Relaxed structures: I4/mmm Ba2SnO4(001) on Fm-3m CaS(100)

1 cell of Ba2SnO4(001) on 1 of CaS(100), with [100] along [011]; the film is strained by −3.0% and −3.0% in the plane and +2.5% along its normal. The learned potential PET-MAD placed the film on the substrate, for up to three pairs of terminations. DFT then relaxed up to 6 Å on each side of the interface, with the rest of the substrate held and the rest of the film rigid, and the same atoms of each slab alone.

The interface (6 Ba, 7 Ca, 12 O, 7 S and 3 Sn atoms), relaxed in r2SCAN+rVV10:
35
Lattice="4.0193 0 0 0 4.0193 0 0 0 51.2" pbc="T T F"
S 2.013 2.008 6.842
Ca 0.003 4.017 6.924
Ca 2.012 2.009 9.682
S 0.001 4.019 9.717
Ca 0 0 12.54
S 2.01 2.01 12.54
S 0 0 15.382
Ca 2.01 2.01 15.382
Ca 0 0 18.224
S 2.01 2.01 18.224
Ca 2.01 2.011 21.035
S 0.001 0.002 21.084
S 2.011 2.013 23.818
Ca 0.001 0.004 24.006
O 0.002 0.005 26.584
Ba 2.011 2.015 26.797
Sn 0.002 0.006 28.718
O 2.011 0.005 28.747
O 0.002 2.016 28.747
O 0.002 0.005 30.827
Ba 2.012 2.015 30.751
O 2.011 2.015 33.413
Ba 0.002 0.006 33.51
O 2.013 0.006 35.523
O 0.001 2.015 35.524
Sn 2.011 2.015 35.523
Ba 0.002 0.006 37.537
O 2.011 2.015 37.634
O 0.001 0.01 40.204
Ba 2.009 2.016 40.303
Sn 0.001 0.007 42.313
O 2.01 0.007 42.312
O 0.001 2.017 42.312
Ba 2.012 2.016 44.328
O 4.018 0.008 44.386

The strained slab of I4/mmm Ba2SnO4(001) alone (6 Ba, 12 O and 3 Sn atoms), relaxed in r2SCAN+rVV10:
21
Lattice="4.0193 0 0 0 4.0193 0 0 0 32" pbc="T T F"
O 0.004 0.007 7.133
Ba 2.014 2.017 7.207
Sn 0.004 0.007 9.208
O 2.013 0.007 9.209
O 0.004 2.017 9.209
Ba 2.013 2.017 11.223
O 0.004 0.007 11.314
O 2.014 2.016 13.892
Ba 0.005 0.007 13.989
O 2.015 0.006 16.001
O 0.004 2.016 16.002
Sn 2.014 2.016 16.002
Ba 0.004 0.007 18.016
O 2.014 2.016 18.113
O 0.004 0.011 20.683
Ba 2.011 2.017 20.782
Sn 0.003 0.008 22.792
O 2.013 0.007 22.791
O 0.003 2.018 22.791
Ba 2.014 2.017 24.806
O 0.001 0.009 24.865
